Relaxed structures: P63/mmc K3As(10-10) on I-42d CuInSe2(103)

2 cells of K3As(10-10) on 2 of CuInSe2(103), with [1-210] along [010]; the film is strained by +2.7% and +0.5% in the plane and −0.4% along its normal. The learned potential PET-MAD placed the film on the substrate, for up to three pairs of terminations. DFT then relaxed up to 6 Å on each side of the interface, with the rest of the substrate held and the rest of the film rigid, and the same atoms of each slab alone.

The interface (20 As, 28 Cu, 28 In, 60 K and 56 Se atoms), relaxed in r2SCAN+rVV10:
192
Lattice="5.7861 0 0 0 20.8847 0 0 0 60.48" pbc="T T F"
Se 4.511 4.413 6.608
Se 1.618 14.855 6.608
Se 4.524 0.731 7.403
Se 1.631 11.174 7.403
Cu 2.993 5.796 7.472
Cu 0.1 16.239 7.472
Cu 3.322 2.751 7.818
Cu 0.429 13.194 7.818
In 0.45 9.316 8.547
In 3.343 19.758 8.547
Se 1.503 6.925 8.724
Se 4.396 17.367 8.724
In 5.68 4.821 8.845
In 2.787 15.263 8.845
Se 1.427 2.701 9.25
Se 4.32 13.143 9.25
Cu 5.545 0.83 9.556
Cu 2.652 11.273 9.556
Se 4.167 9.345 10.116
Se 1.274 19.787 10.116
Cu 2.996 7.281 10.607
Cu 0.103 17.723 10.607
Se 4.365 5.368 11.059
Se 1.472 15.81 11.059
In 2.863 3.25 11.344
In 5.756 13.693 11.344
Se 4.518 1.246 11.73
Se 1.625 11.688 11.73
In 0 9.687 12.166
In 2.893 20.129 12.166
Se 1.446 7.532 12.471
Se 4.34 17.974 12.471
Cu 0 5.668 12.97
Cu 2.893 16.11 12.97
Se 1.272 3.658 13.372
Se 4.165 14.1 13.372
Cu 0 1.649 13.774
Cu 2.893 12.091 13.774
Se 4.34 10.227 14.274
Se 1.446 20.669 14.274
In 2.893 8.072 14.579
In 0 18.514 14.579
Se 4.514 6.063 14.981
Se 1.621 16.505 14.981
In 2.893 4.053 15.383
In 0 14.495 15.383
Se 4.34 1.898 15.688
Se 1.446 12.341 15.688
Cu 2.893 0.034 16.187
Cu 0 10.477 16.187
Se 1.272 8.467 16.59
Se 4.165 18.909 16.59
Cu 0 6.458 16.992
Cu 2.893 16.9 16.992
Se 1.446 4.593 17.491
Se 4.34 15.036 17.491
In 0 2.439 17.796
In 2.893 12.881 17.796
Se 1.621 0.429 18.198
Se 4.514 10.872 18.198
In 2.893 8.862 18.601
In 0 19.305 18.601
Se 4.34 6.707 18.906
Se 1.446 17.15 18.906
Cu 2.893 4.843 19.405
Cu 0 15.286 19.405
Se 4.165 2.834 19.807
Se 1.272 13.276 19.807
Cu 2.893 0.824 20.209
Cu 0 11.267 20.209
Se 1.446 9.402 20.709
Se 4.34 19.845 20.709
In 0 7.248 21.014
In 2.893 17.69 21.014
Se 1.621 5.238 21.416
Se 4.514 15.681 21.416
In 0 3.229 21.818
In 2.893 13.671 21.818
Se 1.446 1.074 22.123
Se 4.34 11.517 22.123
Cu 2.893 9.652 22.622
Cu 0 20.095 22.622
Se 4.165 7.643 23.024
Se 1.272 18.085 23.024
Cu 2.804 5.68 23.547
Cu 5.695 16.132 23.476
Se 1.397 14.244 23.795
Se 4.38 3.824 23.96
In 2.901 1.67 24.157
In 0.01 12.036 24.169
Se 4.587 20.587 24.636
Se 1.592 10.054 24.754
In 2.947 18.586 24.97
In 5.68 7.98 25.121
Se 4.415 16.443 25.49
Se 1.48 5.913 25.568
Cu 2.837 14.67 25.755
Cu 0.026 3.992 25.958
Se 4.366 12.697 26.262
Se 1.522 2.014 26.364
Cu 5.742 0.059 26.798
Cu 2.936 10.76 26.82
In 1.071 16.252 26.897
Se 1.439 18.988 27.049
Se 3.962 8.535 27.056
In 1.342 13.067 27.074
In 4.079 2.139 27.237
In 2.796 6.232 28.045
Se 4.76 4.487 28.116
K 0.838 8.787 28.434
K 4.181 18.07 28.536
Se 4.818 0.528 29.107
Se 1.889 11.511 29.079
K 4.65 12.989 29.502
Se 0.472 15.88 29.5
K 1.45 3.122 29.977
K 1.874 20.527 29.958
As 1.877 6.535 30.423
K 3.918 9.488 30.97
As 1.659 17.352 31.069
K 4.651 5.133 31.545
K 1.7 13.732 31.486
K 4.649 19.372 32.107
As 4.46 1.756 32.439
K 4.58 15.838 32.392
As 4.517 12.421 32.743
K 1.648 6.973 33.709
K 1.591 1.875 33.872
K 1.601 11.599 34.032
K 1.619 17.596 34.167
K 4.508 0.016 35.634
K 4.509 3.549 35.636
As 4.508 7.002 35.615
K 4.508 10.458 35.634
K 4.509 13.991 35.636
As 4.508 17.445 35.615
As 1.616 1.781 37.305
K 1.614 5.232 37.284
K 1.617 8.775 37.285
As 1.616 12.223 37.305
K 1.614 15.674 37.284
K 1.617 19.217 37.285
K 4.509 1.782 38.947
K 4.509 7.003 38.934
K 4.509 12.225 38.947
K 4.509 17.445 38.934
K 1.615 0.016 40.595
K 1.616 3.549 40.597
As 1.615 7.002 40.577
K 1.615 10.458 40.595
K 1.616 13.991 40.597
As 1.615 17.445 40.577
K 4.507 5.232 42.246
K 4.51 8.775 42.247
K 4.507 15.674 42.246
K 4.51 19.217 42.247
As 4.509 1.781 42.266
As 4.509 12.223 42.266
K 1.616 1.782 43.909
K 1.616 7.003 43.895
K 1.616 12.225 43.909
K 1.616 17.445 43.895
As 4.508 7.002 45.538
As 4.508 17.445 45.538
K 4.508 0.016 45.557
K 4.509 3.549 45.559
K 4.508 10.458 45.557
K 4.509 13.991 45.559
As 1.616 1.781 47.228
K 1.614 5.232 47.207
K 1.617 8.775 47.209
As 1.616 12.223 47.228
K 1.614 15.674 47.207
K 1.617 19.217 47.209
K 4.507 1.778 48.787
K 4.507 12.22 48.787
K 4.504 7.002 48.915
K 4.504 17.444 48.915
K 1.61 0.023 50.475
K 1.603 3.542 50.476
K 1.61 10.465 50.475
K 1.603 13.984 50.476
As 1.607 6.997 50.62
As 1.607 17.439 50.62
As 4.501 1.784 52.049
As 4.501 12.226 52.049
K 4.498 5.162 52.223
K 4.511 8.852 52.233
K 4.498 15.604 52.223
K 4.511 19.294 52.233
K 1.616 1.791 53.848
K 1.616 12.233 53.848

The strained slab of P63/mmc K3As(10-10) alone (20 As and 60 K atoms), relaxed in r2SCAN+rVV10:
80
Lattice="5.7861 0 0 0 20.8847 0 0 0 38.4" pbc="T T F"
K 4.485 7.073 6.776
K 4.454 17.488 6.789
K 1.609 3.687 8.373
K 1.588 10.431 8.389
K 1.575 14.125 8.387
K 1.558 20.859 8.386
As 1.586 7.056 8.564
As 1.558 17.49 8.57
As 4.469 1.823 10.009
As 4.477 12.267 10.01
K 4.489 5.293 10.145
K 4.477 8.81 10.15
K 4.467 15.738 10.153
K 4.457 19.255 10.155
K 1.58 1.826 11.696
K 1.582 12.266 11.704
K 1.593 7.042 11.83
K 1.576 17.488 11.832
K 4.476 0.064 13.411
K 4.478 3.596 13.412
As 4.477 7.05 13.392
K 4.476 10.506 13.411
K 4.478 14.039 13.412
As 4.477 17.492 13.392
As 1.585 1.829 15.082
K 1.583 5.28 15.061
K 1.586 8.822 15.062
As 1.585 12.271 15.082
K 1.583 15.722 15.061
K 1.586 19.265 15.062
K 4.478 1.83 16.724
K 4.477 7.051 16.71
K 4.478 12.272 16.724
K 4.477 17.493 16.71
K 1.583 0.064 18.372
K 1.585 3.596 18.374
As 1.584 7.05 18.354
K 1.583 10.506 18.372
K 1.585 14.039 18.374
As 1.584 17.492 18.354
As 4.478 1.829 20.043
K 4.476 5.28 20.023
K 4.479 8.822 20.024
As 4.478 12.271 20.043
K 4.476 15.722 20.023
K 4.479 19.265 20.024
K 1.584 1.83 21.686
K 1.584 7.051 21.672
K 1.584 12.272 21.686
K 1.584 17.493 21.672
K 4.476 0.064 23.334
K 4.478 3.596 23.336
As 4.477 7.05 23.315
K 4.476 10.506 23.334
K 4.478 14.039 23.336
As 4.477 17.492 23.315
As 1.585 1.829 25.005
K 1.583 5.28 24.984
K 1.586 8.822 24.985
As 1.585 12.271 25.005
K 1.583 15.722 24.984
K 1.586 19.265 24.985
K 4.476 1.825 26.564
K 4.476 12.268 26.564
K 4.473 7.049 26.691
K 4.473 17.492 26.691
K 1.578 0.07 28.252
K 1.572 3.59 28.253
K 1.578 10.513 28.252
K 1.572 14.032 28.253
As 1.576 7.044 28.397
As 1.576 17.487 28.397
As 4.47 1.831 29.826
As 4.47 12.274 29.826
K 4.467 5.209 30
K 4.479 8.899 30.01
K 4.467 15.652 30
K 4.479 19.342 30.01
K 1.584 1.839 31.625
K 1.584 12.281 31.625

The interface (20 As, 28 Cu, 28 In, 60 K and 56 Se atoms), relaxed in r2SCAN+rVV10:
192
Lattice="5.7861 0 0 0 20.8847 0 0 0 60.48" pbc="T T F"
Se 1.65 6.345 6.626
Se 4.543 16.787 6.626
Se 1.608 2.144 7.449
Se 4.501 12.586 7.449
In 0.486 4.49 7.684
In 3.379 14.932 7.684
Se 4.296 8.426 8.352
Se 1.403 18.868 8.352
In 0.384 0.287 8.678
Cu 2.697 6.506 8.724
In 3.277 10.73 8.678
Cu 5.59 16.948 8.724
Se 4.181 4.542 9.242
Se 1.288 14.984 9.242
Cu 2.765 2.543 9.524
Cu 5.658 12.985 9.524
Se 4.184 0.664 10.233
Se 1.291 11.106 10.233
In 5.771 8.8 10.442
In 2.878 19.242 10.442
Se 1.637 6.852 10.888
Se 4.53 17.294 10.888
In 5.75 4.88 11.294
In 2.857 15.322 11.294
Se 1.446 2.746 11.569
Se 4.339 13.188 11.569
Cu 5.784 0.86 12.045
Cu 2.89 11.302 12.045
Se 4.165 9.291 12.488
Se 1.272 19.734 12.488
Cu 2.893 7.282 12.89
Cu 0 17.724 12.89
Se 4.34 5.418 13.389
Se 1.446 15.86 13.389
In 2.893 3.263 13.694
In 0 13.705 13.694
Se 4.514 1.254 14.097
Se 1.621 11.696 14.097
In 0 9.687 14.499
In 2.893 20.129 14.499
Se 1.446 7.532 14.804
Se 4.34 17.974 14.804
Cu 0 5.668 15.303
Cu 2.893 16.11 15.303
Se 1.272 3.658 15.705
Se 4.165 14.1 15.705
Cu 0 1.649 16.108
Cu 2.893 12.091 16.108
Se 4.34 10.227 16.607
Se 1.446 20.669 16.607
In 2.893 8.072 16.912
In 0 18.514 16.912
Se 4.514 6.063 17.314
Se 1.621 16.505 17.314
In 2.893 4.053 17.716
In 0 14.495 17.716
Se 4.34 1.898 18.021
Se 1.446 12.341 18.021
Cu 2.893 0.034 18.52
Cu 0 10.477 18.52
Se 1.272 8.467 18.923
Se 4.165 18.909 18.923
Cu 0 6.458 19.325
Cu 2.893 16.9 19.325
Se 1.446 4.593 19.824
Se 4.34 15.036 19.824
In 0 2.439 20.129
In 2.893 12.881 20.129
Se 1.621 0.429 20.531
Se 4.514 10.872 20.531
In 2.893 8.862 20.934
In 0 19.305 20.934
Se 4.34 6.707 21.239
Se 1.446 17.15 21.239
Cu 2.893 4.843 21.738
Cu 0 15.286 21.738
Se 4.165 2.834 22.14
Se 1.272 13.276 22.14
Cu 2.893 0.824 22.542
Cu 0 11.267 22.542
Se 1.446 9.402 23.042
Se 4.34 19.845 23.042
In 0 7.248 23.347
In 2.893 17.69 23.347
Se 4.525 15.683 23.749
Se 1.73 5.321 23.766
In 0.12 3.305 24.008
In 2.902 13.683 24.095
Se 4.255 11.479 24.338
Se 1.383 1.055 24.361
Cu 3.006 9.46 24.939
Cu 0.11 19.954 24.905
Se 1.257 17.944 25.457
Se 4.437 7.654 25.621
Cu 2.931 5.769 25.814
Cu 5.453 16.123 25.925
Se 4.457 3.855 26.093
Se 1.354 14.19 26.163
In 3.07 1.613 26.279
In 5.478 12.042 26.568
Se 4.072 20.139 26.564
Se 1.433 10.081 26.713
Cu 0.142 0.511 27.02
Cu 0.751 4.045 27.278
Cu 2.491 12.139 27.309
Cu 3.47 14.443 27.375
In 2.273 18.298 27.932
Se 1.971 5.88 27.986
Se 4.3 16.545 27.955
In 0.292 7.861 28.069
Se 1.404 1.955 28.265
Se 4.238 12.652 28.831
K 3.243 9.46 29.137
K 4.129 3.533 29.342
K 1.063 15.095 29.36
K 4.75 19.985 29.602
As 1.726 18.578 30.455
As 0.14 8.362 30.62
K 0.709 11.792 30.866
K 1.101 1.487 31.317
K 3.097 6.154 31.279
K 4.009 16.247 31.283
As 3.595 13.195 32.449
As 3.832 2.766 32.535
K 3.588 9.897 32.615
K 3.696 20.322 32.756
K 0.885 18.233 33.803
K 0.651 7.955 33.859
K 0.851 3.474 33.996
K 0.735 13.623 33.953
K 3.672 1.339 35.632
K 3.673 4.872 35.634
As 3.672 8.326 35.613
K 3.672 11.782 35.632
K 3.673 15.314 35.634
As 3.672 18.768 35.613
As 0.78 3.105 37.303
K 0.778 6.555 37.282
K 0.781 10.098 37.284
As 0.78 13.547 37.303
K 0.778 16.998 37.282
K 0.781 20.541 37.284
K 3.673 3.106 38.946
K 3.672 8.326 38.932
K 3.673 13.548 38.946
K 3.672 18.769 38.932
K 0.779 1.339 40.593
K 0.78 4.872 40.595
As 0.779 8.326 40.575
K 0.779 11.782 40.593
K 0.78 15.314 40.595
As 0.779 18.768 40.575
K 3.671 6.555 42.244
K 3.674 10.098 42.245
K 3.671 16.998 42.244
K 3.674 20.541 42.245
As 3.673 3.105 42.264
As 3.673 13.547 42.264
K 0.78 3.106 43.907
K 0.779 8.326 43.893
K 0.78 13.548 43.907
K 0.779 18.769 43.893
As 3.672 8.326 45.537
As 3.672 18.768 45.537
K 3.672 1.339 45.555
K 3.673 4.872 45.557
K 3.672 11.782 45.555
K 3.673 15.314 45.557
As 0.78 3.105 47.226
K 0.778 6.555 47.206
K 0.781 10.098 47.207
As 0.78 13.547 47.226
K 0.778 16.998 47.206
K 0.781 20.541 47.207
K 3.671 3.101 48.786
K 3.671 13.543 48.786
K 3.668 8.325 48.913
K 3.668 18.767 48.913
K 0.774 1.346 50.473
K 0.767 4.865 50.475
K 0.774 11.789 50.473
K 0.767 15.308 50.475
As 0.771 8.32 50.618
As 0.771 18.762 50.618
As 3.665 3.107 52.048
As 3.665 13.549 52.048
K 3.662 6.485 52.222
K 3.674 10.175 52.232
K 3.662 16.927 52.222
K 3.674 20.618 52.232
K 0.78 3.115 53.846
K 0.78 13.557 53.846
